Relaxed structures from a DFT study of these cases:
- a 2-atom Al cluster on bare InP(110)
- a single Al adatom on bare InP(110)
- a 3-atom Al cluster on bare InP(110)
- a 4-atom Al cluster on bare InP(110)
- a 5-atom Al cluster on bare InP(110)
- a 6-atom Al cluster on bare InP(110)

They can include metastable forms and reference structures, such as a clean host or a free molecule. Learned potentials proposed many of the starting structures, and made any amorphous part.

A slab (Al5In30P30, net moment 1 μB), relaxed in PBEsol with the first 24 atoms held:
65
Lattice="12.4857 0 0 0 11.7716 0 0 0 27.3" pbc="T T F"
P 2.081 1.657 2.001
P 6.243 1.657 2.001
P 10.405 1.657 2.001
P 2.081 7.543 2.001
P 6.243 7.543 2.001
P 10.405 7.543 2.001
In 0 0.414 2.651
In 4.162 0.414 2.651
In 8.324 0.414 2.651
In 0 6.3 2.651
In 4.162 6.3 2.651
In 8.324 6.3 2.651
In 2.081 2.927 4.232
In 6.243 2.927 4.232
In 10.405 2.927 4.232
In 2.081 8.813 4.232
In 6.243 8.813 4.232
In 10.405 8.813 4.232
P 0 4.406 4.312
P 4.162 4.406 4.312
P 8.324 4.406 4.312
P 0 10.292 4.312
P 4.162 10.292 4.312
P 8.324 10.292 4.312
P 2.031 1.425 6.322
P 6.278 1.42 6.325
In 4.153 5.986 6.329
In 4.145 0.023 6.363
P 10.401 1.497 6.388
In 8.361 5.916 6.398
In 12.476 5.922 6.4
P 2.062 7.44 6.418
P 6.271 7.408 6.361
P 10.412 7.436 6.44
In 8.379 11.717 6.425
In 12.425 11.7 6.441
P 4.183 4.367 8.25
In 6.281 2.942 8.339
In 2.116 2.888 8.373
P 0.036 4.375 8.408
In 6.206 8.911 8.423
In 10.381 3.013 8.464
P 8.294 4.482 8.472
P 4.154 10.426 8.466
In 2.127 8.873 8.571
P 12.424 10.227 8.575
P 8.379 10.288 8.574
In 10.379 8.57 8.788
In 8.442 0.524 10.118
In 12.424 0.462 10.095
In 4.258 5.719 10.352
P 2.176 1.564 10.646
In 0.018 5.729 10.585
P 2.132 7.284 10.604
P 6.142 7.559 10.553
P 6.261 1.75 10.655
In 4.344 11.737 10.709
P 10.456 1.828 10.783
In 8.2 5.754 10.771
P 10.388 7.17 10.959
Al 2.028 3.767 11.627
Al 4.733 9.141 11.687
Al 6.252 3.917 11.8
Al 3.41 7.169 12.641
Al 4.067 4.627 13.014

A slab (Al5In30P30, net moment 1 μB), relaxed in rev-vdW-DF2 with the first 24 atoms held:
65
Lattice="12.4857 0 0 0 11.7716 0 0 0 27.3" pbc="T T F"
P 2.081 1.657 2.001
P 6.243 1.657 2.001
P 10.405 1.657 2.001
P 2.081 7.543 2.001
P 6.243 7.543 2.001
P 10.405 7.543 2.001
In 0 0.414 2.651
In 4.162 0.414 2.651
In 8.324 0.414 2.651
In 0 6.3 2.651
In 4.162 6.3 2.651
In 8.324 6.3 2.651
In 2.081 2.927 4.232
In 6.243 2.927 4.232
In 10.405 2.927 4.232
In 2.081 8.813 4.232
In 6.243 8.813 4.232
In 10.405 8.813 4.232
P 0 4.406 4.312
P 4.162 4.406 4.312
P 8.324 4.406 4.312
P 0 10.292 4.312
P 4.162 10.292 4.312
P 8.324 10.292 4.312
In 4.145 0.008 6.404
P 2.03 1.431 6.356
P 6.279 1.426 6.36
P 10.403 1.506 6.427
In 8.361 5.895 6.444
In 12.475 5.905 6.443
In 4.151 5.97 6.372
P 6.272 7.41 6.391
P 2.061 7.445 6.452
P 10.41 7.439 6.476
In 8.383 11.706 6.463
In 12.424 11.687 6.479
P 4.178 4.376 8.336
In 2.111 2.874 8.444
In 6.283 2.934 8.408
In 10.381 3.004 8.542
P 0.038 4.392 8.499
In 6.204 8.894 8.488
P 4.157 10.434 8.544
P 8.294 4.497 8.567
In 2.136 8.857 8.644
P 12.418 10.213 8.636
P 8.385 10.284 8.638
In 10.374 8.537 8.867
In 12.411 0.419 10.227
In 8.445 0.495 10.25
In 4.259 5.697 10.481
P 2.178 1.544 10.745
In 0.016 5.699 10.741
P 2.13 7.299 10.737
P 6.157 7.566 10.654
P 6.251 1.747 10.754
In 4.347 11.7 10.84
P 10.457 1.838 10.91
In 8.212 5.718 10.936
P 10.391 7.189 11.097
Al 1.998 3.708 11.805
Al 4.787 9.118 11.871
Al 6.255 3.877 11.975
Al 3.393 7.172 12.793
Al 4.054 4.609 13.166

A slab (Al5In30P30, net moment 1 μB), relaxed in PBEsol with the first 24 atoms held:
65
Lattice="12.4857 0 0 0 11.7716 0 0 0 27.3" pbc="T T F"
P 2.081 1.657 2.001
P 6.243 1.657 2.001
P 10.405 1.657 2.001
P 2.081 7.543 2.001
P 6.243 7.543 2.001
P 10.405 7.543 2.001
In 0 0.414 2.651
In 4.162 0.414 2.651
In 8.324 0.414 2.651
In 0 6.3 2.651
In 4.162 6.3 2.651
In 8.324 6.3 2.651
In 2.081 2.927 4.232
In 6.243 2.927 4.232
In 10.405 2.927 4.232
In 2.081 8.813 4.232
In 6.243 8.813 4.232
In 10.405 8.813 4.232
P 0 4.406 4.312
P 4.162 4.406 4.312
P 8.324 4.406 4.312
P 0 10.292 4.312
P 4.162 10.292 4.312
P 8.324 10.292 4.312
P 2.091 1.426 6.331
P 10.394 1.393 6.293
In 0.032 5.974 6.334
In 8.307 5.99 6.335
P 6.232 1.464 6.368
In 4.17 5.93 6.378
P 2.104 7.444 6.401
P 6.224 7.448 6.413
P 10.418 7.415 6.396
In 8.28 11.711 6.416
In 0.017 11.695 6.469
In 4.175 11.698 6.459
In 10.4 2.974 8.223
In 2.19 2.938 8.35
In 6.175 2.956 8.428
P 0.042 4.399 8.367
P 8.291 4.434 8.376
P 4.175 4.503 8.456
In 10.536 8.841 8.524
In 2.103 8.924 8.528
P 8.284 10.126 8.465
In 6.032 8.751 8.65
P 0.017 10.423 8.648
P 4.155 10.468 8.656
In 8.303 0.335 9.938
In 8.187 6.245 10.229
In 0.236 6.126 10.33
P 10.349 1.814 10.6
In 4.043 5.961 10.616
P 1.928 1.996 10.74
Al 12.355 3.198 10.741
P 10.447 7.39 10.743
P 2.132 7.682 10.72
P 6.625 1.975 10.789
Al 8.571 3.4 10.86
P 6.115 7.455 10.864
In 4.184 0.062 11.142
In 0.085 11.502 11.236
Al 2.394 4.11 11.801
Al 10.373 5.239 11.905
Al 0.107 4.641 13.008

A slab (Al5In30P30, net moment 1 μB), relaxed in rev-vdW-DF2 with the first 24 atoms held:
65
Lattice="12.4857 0 0 0 11.7716 0 0 0 27.3" pbc="T T F"
P 2.081 1.657 2.001
P 6.243 1.657 2.001
P 10.405 1.657 2.001
P 2.081 7.543 2.001
P 6.243 7.543 2.001
P 10.405 7.543 2.001
In 0 0.414 2.651
In 4.162 0.414 2.651
In 8.324 0.414 2.651
In 0 6.3 2.651
In 4.162 6.3 2.651
In 8.324 6.3 2.651
In 2.081 2.927 4.232
In 6.243 2.927 4.232
In 10.405 2.927 4.232
In 2.081 8.813 4.232
In 6.243 8.813 4.232
In 10.405 8.813 4.232
P 0 4.406 4.312
P 4.162 4.406 4.312
P 8.324 4.406 4.312
P 0 10.292 4.312
P 4.162 10.292 4.312
P 8.324 10.292 4.312
P 10.393 1.406 6.331
P 2.09 1.435 6.364
P 6.232 1.482 6.413
In 4.166 5.912 6.422
In 0.035 5.951 6.38
In 8.304 5.971 6.383
P 10.42 7.416 6.429
P 2.103 7.452 6.435
P 6.22 7.451 6.445
In 0.014 11.686 6.509
In 4.176 11.69 6.495
In 8.278 11.706 6.452
In 10.405 2.971 8.301
In 2.195 2.911 8.433
In 6.168 2.946 8.523
P 0.052 4.406 8.453
P 8.292 4.443 8.467
P 4.167 4.518 8.547
P 8.277 10.117 8.52
In 10.542 8.825 8.592
In 2.1 8.914 8.601
In 6.015 8.737 8.713
P 0.013 10.441 8.729
P 4.152 10.486 8.727
In 8.259 0.295 10.066
In 8.18 6.25 10.348
In 0.239 6.1 10.451
P 10.334 1.802 10.694
P 1.932 1.947 10.84
In 4.035 5.955 10.765
P 2.122 7.711 10.843
P 6.603 1.988 10.927
Al 12.356 3.121 10.904
P 10.447 7.41 10.884
Al 8.571 3.39 11.031
P 6.105 7.494 10.987
In 4.157 11.658 11.341
In 0.094 11.334 11.414
Al 2.42 4.037 11.955
Al 10.37 5.268 12.083
Al 0.114 4.584 13.16

A slab (Al6In30P30), relaxed in r2SCAN+rVV10 with the first 24 atoms held:
66
Lattice="12.4857 0 0 0 11.7716 0 0 0 27.3" pbc="T T F"
P 2.081 1.657 2.001
P 6.243 1.657 2.001
P 10.405 1.657 2.001
P 2.081 7.543 2.001
P 6.243 7.543 2.001
P 10.405 7.543 2.001
In 0 0.414 2.651
In 4.162 0.414 2.651
In 8.324 0.414 2.651
In 0 6.3 2.651
In 4.162 6.3 2.651
In 8.324 6.3 2.651
In 2.081 2.927 4.232
In 6.243 2.927 4.232
In 10.405 2.927 4.232
In 2.081 8.813 4.232
In 6.243 8.813 4.232
In 10.405 8.813 4.232
P 0 4.406 4.312
P 4.162 4.406 4.312
P 8.324 4.406 4.312
P 0 10.292 4.312
P 4.162 10.292 4.312
P 8.324 10.292 4.312
P 2.073 1.43 6.31
In 4.21 0.047 6.356
P 6.313 1.483 6.362
P 10.435 1.523 6.4
In 4.131 5.907 6.4
In 8.345 5.861 6.433
In 12.431 5.885 6.418
P 2.044 7.381 6.387
P 6.244 7.351 6.375
P 10.38 7.402 6.407
In 8.409 11.744 6.428
In 12.451 11.727 6.42
In 1.972 2.903 8.338
In 6.282 8.982 8.326
In 2.163 8.891 8.449
P 4.188 10.42 8.419
In 6.258 2.876 8.485
P 4.117 4.364 8.489
P 8.292 4.449 8.546
P 12.443 4.434 8.486
P 12.451 10.24 8.509
P 8.411 10.334 8.531
In 10.331 2.919 8.572
In 10.422 8.637 8.677
In 12.129 0.367 10.134
In 4.391 6.262 10.248
P 1.874 1.494 10.554
In 8.202 0.035 10.722
P 5.945 1.642 10.743
In 8.656 5.904 10.676
P 2.361 7.681 10.703
P 6.511 7.795 10.672
In 3.978 11.688 10.696
In 0.287 5.726 10.759
P 10.171 1.682 10.852
P 10.721 7.356 10.912
Al 4.787 3.65 11.298
Al 2.123 3.659 11.444
Al 3.959 9.154 11.802
Al 6.466 5.67 12.203
Al 7.276 9.65 12.187
Al 5.751 7.929 13.199

A slab (Al6In30P30), relaxed in r2SCAN+rVV10 with the first 24 atoms held:
66
Lattice="12.4857 0 0 0 11.7716 0 0 0 27.3" pbc="T T F"
P 2.081 1.657 2.001
P 6.243 1.657 2.001
P 10.405 1.657 2.001
P 2.081 7.543 2.001
P 6.243 7.543 2.001
P 10.405 7.543 2.001
In 0 0.414 2.651
In 4.162 0.414 2.651
In 8.324 0.414 2.651
In 0 6.3 2.651
In 4.162 6.3 2.651
In 8.324 6.3 2.651
In 2.081 2.927 4.232
In 6.243 2.927 4.232
In 10.405 2.927 4.232
In 2.081 8.813 4.232
In 6.243 8.813 4.232
In 10.405 8.813 4.232
P 0 4.406 4.312
P 4.162 4.406 4.312
P 8.324 4.406 4.312
P 0 10.292 4.312
P 4.162 10.292 4.312
P 8.324 10.292 4.312
P 2.064 7.33 6.332
In 12.433 0.004 6.412
In 4.159 0.056 6.368
P 2.039 1.485 6.351
P 6.26 1.505 6.377
P 10.377 1.524 6.433
In 8.386 5.827 6.446
In 12.447 5.849 6.419
In 4.191 5.933 6.351
P 6.304 7.35 6.363
P 10.411 7.393 6.404
In 8.329 11.754 6.444
In 2.107 2.965 8.418
P 4.134 4.484 8.383
In 2.069 8.82 8.371
In 6.202 8.813 8.442
P 4.152 10.313 8.394
In 6.186 2.998 8.456
P 12.44 4.383 8.532
In 10.406 8.892 8.504
P 0.033 10.334 8.483
P 8.291 10.302 8.544
P 8.379 4.35 8.579
In 10.466 2.692 8.755
In 12.288 6.326 10.128
In 8.332 6.31 10.177
In 4.236 0.022 10.467
P 6.343 1.587 10.578
P 2.245 1.694 10.605
P 5.981 7.308 10.609
P 2.024 7.473 10.627
In 3.935 5.658 10.668
In 8.525 11.765 10.678
P 10.313 7.672 10.825
In 0.271 11.575 10.792
P 10.646 1.373 10.953
Al 2.247 9.614 11.707
Al 3.699 3.148 11.781
Al 5.051 9.058 11.901
Al 6.646 11.147 12.543
Al 5.443 1.613 12.862
Al 3.96 10.917 13.248

A slab (Al6In30P30), relaxed in r2SCAN+rVV10 with the first 24 atoms held:
66
Lattice="12.4857 0 0 0 11.7716 0 0 0 27.3" pbc="T T F"
P 2.081 1.657 2.001
P 6.243 1.657 2.001
P 10.405 1.657 2.001
P 2.081 7.543 2.001
P 6.243 7.543 2.001
P 10.405 7.543 2.001
In 0 0.414 2.651
In 4.162 0.414 2.651
In 8.324 0.414 2.651
In 0 6.3 2.651
In 4.162 6.3 2.651
In 8.324 6.3 2.651
In 2.081 2.927 4.232
In 6.243 2.927 4.232
In 10.405 2.927 4.232
In 2.081 8.813 4.232
In 6.243 8.813 4.232
In 10.405 8.813 4.232
P 0 4.406 4.312
P 4.162 4.406 4.312
P 8.324 4.406 4.312
P 0 10.292 4.312
P 4.162 10.292 4.312
P 8.324 10.292 4.312
In 8.299 5.938 6.345
P 10.43 7.328 6.324
In 0.04 0 6.415
In 8.328 0.054 6.367
P 2.096 1.525 6.428
P 6.223 1.503 6.393
P 10.442 1.489 6.351
In 0.045 5.849 6.419
P 2.087 7.392 6.41
P 6.182 7.353 6.362
In 4.147 11.762 6.436
In 4.112 5.815 6.455
In 10.373 2.95 8.433
P 8.356 4.49 8.368
In 6.271 8.829 8.432
In 10.404 8.805 8.368
P 8.333 10.305 8.382
In 6.328 2.972 8.492
P 0.036 4.39 8.534
In 2.074 8.904 8.502
P 4.189 10.333 8.547
P 12.438 10.336 8.493
P 4.127 4.331 8.595
In 2.015 2.711 8.736
In 0.163 6.331 10.136
In 4.125 6.305 10.178
In 8.369 11.761 10.476
P 10.28 1.72 10.642
P 6.467 7.322 10.588
P 10.407 7.442 10.622
In 8.472 5.61 10.689
In 3.906 11.749 10.716
P 6.424 1.712 10.764
P 2.149 7.677 10.818
In 12.222 11.603 10.796
P 1.839 1.414 10.943
Al 8.514 3.029 11.643
Al 10.271 9.589 11.689
Al 7.343 9.064 11.915
Al 5.919 11.387 12.412
Al 7.253 1.565 13.322
Al 8.54 10.816 13.254

A slab (Al6In30P30), relaxed in r2SCAN+rVV10 with the first 24 atoms held:
66
Lattice="12.4857 0 0 0 11.7716 0 0 0 27.3" pbc="T T F"
P 2.081 1.657 2.001
P 6.243 1.657 2.001
P 10.405 1.657 2.001
P 2.081 7.543 2.001
P 6.243 7.543 2.001
P 10.405 7.543 2.001
In 0 0.414 2.651
In 4.162 0.414 2.651
In 8.324 0.414 2.651
In 0 6.3 2.651
In 4.162 6.3 2.651
In 8.324 6.3 2.651
In 2.081 2.927 4.232
In 6.243 2.927 4.232
In 10.405 2.927 4.232
In 2.081 8.813 4.232
In 6.243 8.813 4.232
In 10.405 8.813 4.232
P 0 4.406 4.312
P 4.162 4.406 4.312
P 8.324 4.406 4.312
P 0 10.292 4.312
P 4.162 10.292 4.312
P 8.324 10.292 4.312
In 8.295 0.107 6.324
P 2.085 7.307 6.322
P 6.215 7.315 6.343
P 10.405 7.294 6.318
In 0.069 0.098 6.35
P 10.417 1.511 6.394
P 2.138 1.566 6.409
P 6.207 1.552 6.416
In 4.167 11.766 6.41
In 0.014 5.815 6.461
In 4.15 5.786 6.478
In 8.292 5.833 6.453
In 10.509 8.996 8.156
P 8.292 10.278 8.315
In 2.079 8.725 8.405
In 6.212 8.716 8.444
P 0.112 10.385 8.395
P 4.155 10.248 8.483
In 10.363 2.861 8.573
In 2.156 2.973 8.593
In 6.117 2.996 8.578
P 12.455 4.347 8.561
P 8.294 4.378 8.554
P 4.136 4.598 8.7
In 8.167 0.244 10.243
In 4.145 0.377 10.158
In 0.196 0.1 10.564
In 8.324 5.888 10.615
P 1.856 7.558 10.65
P 10.475 7.982 10.566
In 12.459 5.784 10.682
P 10.41 1.439 10.819
P 2.125 1.685 10.813
P 6.2 1.658 10.784
P 6.593 7.778 10.786
Al 8.418 9.257 10.807
Al 0.174 9.088 11.211
In 4.194 5.865 11.306
Al 10.231 11.076 11.979
Al 10.331 6.108 12.337
Al 10.841 8.566 13.03
Al 12.453 10.683 13.4

A slab (Al6In30P30), relaxed in r2SCAN+rVV10 with the first 24 atoms held:
66
Lattice="12.4857 0 0 0 11.7716 0 0 0 27.3" pbc="T T F"
P 2.081 1.657 2.001
P 6.243 1.657 2.001
P 10.405 1.657 2.001
P 2.081 7.543 2.001
P 6.243 7.543 2.001
P 10.405 7.543 2.001
In 0 0.414 2.651
In 4.162 0.414 2.651
In 8.324 0.414 2.651
In 0 6.3 2.651
In 4.162 6.3 2.651
In 8.324 6.3 2.651
In 2.081 2.927 4.232
In 6.243 2.927 4.232
In 10.405 2.927 4.232
In 2.081 8.813 4.232
In 6.243 8.813 4.232
In 10.405 8.813 4.232
P 0 4.406 4.312
P 4.162 4.406 4.312
P 8.324 4.406 4.312
P 0 10.292 4.312
P 4.162 10.292 4.312
P 8.324 10.292 4.312
P 2.072 1.435 6.343
P 10.417 1.435 6.347
In 8.376 5.986 6.326
P 6.24 1.442 6.355
In 12.48 5.861 6.428
In 4.107 5.965 6.362
P 2.017 7.437 6.416
P 6.24 7.373 6.358
P 10.462 7.45 6.419
In -0.001 11.708 6.449
In 4.157 11.727 6.435
In 8.33 11.73 6.44
In 6.25 3.075 8.29
P 8.364 4.457 8.304
In 2.147 2.91 8.397
In 10.347 2.908 8.406
P 4.135 4.472 8.391
P 0.005 4.339 8.518
In 6.272 8.697 8.542
P 4.192 10.199 8.47
P 8.305 10.257 8.52
In 2.076 8.79 8.633
In 10.402 8.806 8.637
P 12.482 10.416 8.677
In 0.008 6.272 10.182
In 12.435 0.648 10.35
In 8.527 5.807 10.459
P 2.361 1.593 10.627
In 3.999 5.864 10.571
In 4.258 11.522 10.632
P 10.069 1.692 10.689
P 6.176 2.022 10.65
P 6.27 7.257 10.7
In 8.192 11.597 10.693
P 2.083 7.494 10.836
P 10.397 7.47 10.813
Al 4.133 3.085 11.526
Al 8.327 3.221 11.748
Al 6.336 5.372 12.151
Al 6.186 0.127 12.447
Al 6.259 2.623 13.141
Al 4.304 4.695 13.607

A slab (Al6In30P30), relaxed in r2SCAN+rVV10 with the first 24 atoms held:
66
Lattice="12.4857 0 0 0 11.7716 0 0 0 27.3" pbc="T T F"
P 2.081 1.657 2.001
P 6.243 1.657 2.001
P 10.405 1.657 2.001
P 2.081 7.543 2.001
P 6.243 7.543 2.001
P 10.405 7.543 2.001
In 0 0.414 2.651
In 4.162 0.414 2.651
In 8.324 0.414 2.651
In 0 6.3 2.651
In 4.162 6.3 2.651
In 8.324 6.3 2.651
In 2.081 2.927 4.232
In 6.243 2.927 4.232
In 10.405 2.927 4.232
In 2.081 8.813 4.232
In 6.243 8.813 4.232
In 10.405 8.813 4.232
P 0 4.406 4.312
P 4.162 4.406 4.312
P 8.324 4.406 4.312
P 0 10.292 4.312
P 4.162 10.292 4.312
P 8.324 10.292 4.312
In 4.144 0.084 6.336
P 6.275 1.492 6.344
P 2.003 7.314 6.342
P 6.256 7.307 6.312
In 0.024 0.002 6.444
In 8.387 0.025 6.396
P 10.44 1.536 6.437
P 2.07 1.552 6.426
In 4.123 5.904 6.379
In 8.356 5.868 6.411
P 10.419 7.379 6.42
In 12.427 5.785 6.462
P 4.195 10.164 8.187
In 6.337 8.805 8.339
In 6.085 3.01 8.366
In 2.089 8.752 8.424
P 8.367 10.327 8.425
P 4.105 4.563 8.49
In 10.459 8.868 8.537
In 2.147 2.927 8.62
P 12.442 4.32 8.612
P 8.28 4.422 8.568
P 0.057 10.351 8.556
In 10.306 2.787 8.701
In 8.446 6.346 10.229
In 12.48 6.286 10.201
In 4.133 11.357 10.355
P 5.998 1.575 10.489
P 6.301 7.625 10.639
P 2.296 1.464 10.715
P 2.281 7.343 10.681
In 8.161 11.476 10.743
In 4.437 5.74 10.801
P 10.489 7.638 10.846
In 0.718 11.198 10.945
P 9.914 1.628 10.971
Al 7.932 2.834 11.26
Al 6.367 9.694 11.872
Al 2.45 9.325 12.003
Al 5.581 3.584 12.142
Al 4.1 1.506 12.419
Al 4.342 10.664 13.075

A slab (Al6In30P30), relaxed in PBEsol with the first 24 atoms held:
66
Lattice="12.4857 0 0 0 11.7716 0 0 0 27.3" pbc="T T F"
P 2.081 1.657 2.001
P 6.243 1.657 2.001
P 10.405 1.657 2.001
P 2.081 7.543 2.001
P 6.243 7.543 2.001
P 10.405 7.543 2.001
In 0 0.414 2.651
In 4.162 0.414 2.651
In 8.324 0.414 2.651
In 0 6.3 2.651
In 4.162 6.3 2.651
In 8.324 6.3 2.651
In 2.081 2.927 4.232
In 6.243 2.927 4.232
In 10.405 2.927 4.232
In 2.081 8.813 4.232
In 6.243 8.813 4.232
In 10.405 8.813 4.232
P 0 4.406 4.312
P 4.162 4.406 4.312
P 8.324 4.406 4.312
P 0 10.292 4.312
P 4.162 10.292 4.312
P 8.324 10.292 4.312
P 2.041 1.486 6.346
In 4.192 5.943 6.339
P 2.067 7.338 6.33
In 12.434 0.01 6.4
In 4.16 0.058 6.362
P 6.26 1.507 6.372
P 10.378 1.526 6.425
In 8.385 5.835 6.436
In 12.45 5.859 6.41
P 6.304 7.358 6.36
P 10.412 7.396 6.395
In 8.329 11.76 6.431
In 2.107 2.972 8.406
In 6.182 3.005 8.444
P 4.132 4.491 8.371
In 2.071 8.825 8.371
In 6.205 8.816 8.443
P 4.156 10.317 8.391
P 12.439 4.383 8.513
In 10.407 8.892 8.488
P 0.032 10.336 8.467
P 8.294 10.306 8.526
P 8.378 4.348 8.558
In 10.464 2.703 8.735
In 8.344 6.32 10.138
In 12.291 6.34 10.091
In 4.234 0.046 10.443
In 8.524 0.021 10.63
P 6.341 1.607 10.572
P 2.238 1.696 10.591
In 3.945 5.688 10.637
P 5.998 7.311 10.596
P 2.025 7.48 10.621
In 0.257 11.603 10.747
P 10.32 7.683 10.802
P 10.641 1.395 10.94
Al 2.24 9.661 11.633
Al 3.747 3.161 11.698
Al 5.006 9.067 11.849
Al 6.635 11.145 12.475
Al 5.425 1.604 12.858
Al 3.939 10.943 13.221

A slab (Al6In30P30), relaxed in rev-vdW-DF2 with the first 24 atoms held:
66
Lattice="12.4857 0 0 0 11.7716 0 0 0 27.3" pbc="T T F"
P 2.081 1.657 2.001
P 6.243 1.657 2.001
P 10.405 1.657 2.001
P 2.081 7.543 2.001
P 6.243 7.543 2.001
P 10.405 7.543 2.001
In 0 0.414 2.651
In 4.162 0.414 2.651
In 8.324 0.414 2.651
In 0 6.3 2.651
In 4.162 6.3 2.651
In 8.324 6.3 2.651
In 2.081 2.927 4.232
In 6.243 2.927 4.232
In 10.405 2.927 4.232
In 2.081 8.813 4.232
In 6.243 8.813 4.232
In 10.405 8.813 4.232
P 0 4.406 4.312
P 4.162 4.406 4.312
P 8.324 4.406 4.312
P 0 10.292 4.312
P 4.162 10.292 4.312
P 8.324 10.292 4.312
In 4.161 0.044 6.403
P 2.042 1.491 6.38
P 6.263 1.511 6.403
In 12.448 5.845 6.449
In 4.191 5.926 6.381
P 2.065 7.343 6.36
P 6.304 7.362 6.392
P 10.412 7.404 6.432
In 12.435 11.763 6.446
P 10.38 1.53 6.462
In 8.385 5.822 6.477
In 8.332 11.744 6.473
In 2.068 8.816 8.433
In 2.117 2.948 8.484
In 6.179 2.986 8.514
P 4.134 4.5 8.452
In 6.201 8.799 8.511
P 4.155 10.324 8.468
P 8.381 4.346 8.63
P 12.441 4.377 8.579
In 10.411 8.881 8.565
P 8.291 10.31 8.608
P 0.033 10.352 8.562
In 10.465 2.68 8.812
In 12.284 6.307 10.222
In 8.348 6.291 10.282
In 4.24 0.011 10.576
P 6.34 1.618 10.691
P 2.236 1.69 10.704
P 5.992 7.318 10.708
P 2.035 7.467 10.705
In 8.523 0.005 10.756
In 3.956 5.652 10.765
P 10.322 7.697 10.935
In 0.241 11.569 10.912
P 10.636 1.418 11.07
Al 2.23 9.607 11.809
Al 3.722 3.137 11.878
Al 5.04 9.038 12.062
Al 6.66 11.14 12.665
Al 5.475 1.631 13.014
Al 3.919 10.928 13.399

A slab (Al6In30P30), relaxed in PBEsol with the first 24 atoms held:
66
Lattice="12.4857 0 0 0 11.7716 0 0 0 27.3" pbc="T T F"
P 2.081 1.657 2.001
P 6.243 1.657 2.001
P 10.405 1.657 2.001
P 2.081 7.543 2.001
P 6.243 7.543 2.001
P 10.405 7.543 2.001
In 0 0.414 2.651
In 4.162 0.414 2.651
In 8.324 0.414 2.651
In 0 6.3 2.651
In 4.162 6.3 2.651
In 8.324 6.3 2.651
In 2.081 2.927 4.232
In 6.243 2.927 4.232
In 10.405 2.927 4.232
In 2.081 8.813 4.232
In 6.243 8.813 4.232
In 10.405 8.813 4.232
P 0 4.406 4.312
P 4.162 4.406 4.312
P 8.324 4.406 4.312
P 0 10.292 4.312
P 4.162 10.292 4.312
P 8.324 10.292 4.312
In 0.067 0.101 6.343
In 8.295 0.121 6.306
P 2.087 7.306 6.314
P 6.215 7.317 6.336
P 10.406 7.297 6.312
In 4.165 0.005 6.398
P 10.419 1.516 6.387
P 2.134 1.569 6.406
P 6.205 1.559 6.41
In 8.294 5.841 6.441
In 0.013 5.819 6.454
In 4.152 5.79 6.468
In 10.498 9.006 8.147
P 8.288 10.293 8.291
In 2.08 8.729 8.391
In 6.221 8.731 8.427
P 0.113 10.382 8.391
P 8.294 4.381 8.537
P 4.156 10.248 8.461
In 10.362 2.865 8.563
In 2.156 2.978 8.584
In 6.117 3.002 8.566
P 12.455 4.352 8.553
P 4.135 4.599 8.688
In 4.15 0.387 10.114
In 8.171 0.258 10.208
In 0.194 0.125 10.533
In 12.44 5.836 10.643
In 8.351 5.935 10.559
P 1.859 7.572 10.638
P 10.466 8.002 10.551
P 10.412 1.449 10.804
P 2.136 1.689 10.8
P 6.2 1.662 10.764
P 6.584 7.78 10.767
Al 8.405 9.278 10.799
Al 0.167 9.124 11.146
In 4.216 5.95 11.229
Al 10.23 11.057 11.939
Al 10.327 6.115 12.325
Al 10.874 8.568 13.014
Al 12.465 10.714 13.367

A slab (Al6In30P30), relaxed in rev-vdW-DF2 with the first 24 atoms held:
66
Lattice="12.4857 0 0 0 11.7716 0 0 0 27.3" pbc="T T F"
P 2.081 1.657 2.001
P 6.243 1.657 2.001
P 10.405 1.657 2.001
P 2.081 7.543 2.001
P 6.243 7.543 2.001
P 10.405 7.543 2.001
In 0 0.414 2.651
In 4.162 0.414 2.651
In 8.324 0.414 2.651
In 0 6.3 2.651
In 4.162 6.3 2.651
In 8.324 6.3 2.651
In 2.081 2.927 4.232
In 6.243 2.927 4.232
In 10.405 2.927 4.232
In 2.081 8.813 4.232
In 6.243 8.813 4.232
In 10.405 8.813 4.232
P 0 4.406 4.312
P 4.162 4.406 4.312
P 8.324 4.406 4.312
P 0 10.292 4.312
P 4.162 10.292 4.312
P 8.324 10.292 4.312
In 0.069 0.091 6.377
In 8.293 0.097 6.355
P 10.416 1.519 6.419
P 2.139 1.577 6.439
P 6.205 1.563 6.445
P 2.086 7.318 6.354
P 6.213 7.326 6.375
P 10.404 7.306 6.352
In 4.166 11.76 6.441
In 0.012 5.809 6.492
In 4.149 5.775 6.511
In 8.292 5.829 6.481
In 10.502 8.991 8.235
P 8.286 10.296 8.388
In 2.074 8.713 8.476
In 6.216 8.707 8.514
P 4.154 10.255 8.543
P 0.113 10.396 8.453
In 10.364 2.842 8.634
In 6.106 2.994 8.633
P 8.295 4.38 8.607
P 12.454 4.351 8.62
In 2.16 2.964 8.655
P 4.131 4.62 8.771
In 8.167 0.261 10.334
In 4.147 0.375 10.26
In 0.194 0.093 10.64
In 8.332 5.883 10.698
P 10.487 8.003 10.692
In 12.464 5.769 10.785
P 1.876 7.562 10.752
P 2.118 1.708 10.923
P 6.199 1.698 10.891
P 6.579 7.784 10.887
Al 8.411 9.274 10.941
P 10.422 1.471 10.951
Al 0.195 9.1 11.343
In 4.209 5.842 11.44
Al 10.215 11.091 12.12
Al 10.327 6.077 12.473
Al 10.86 8.549 13.181
Al 12.47 10.721 13.563
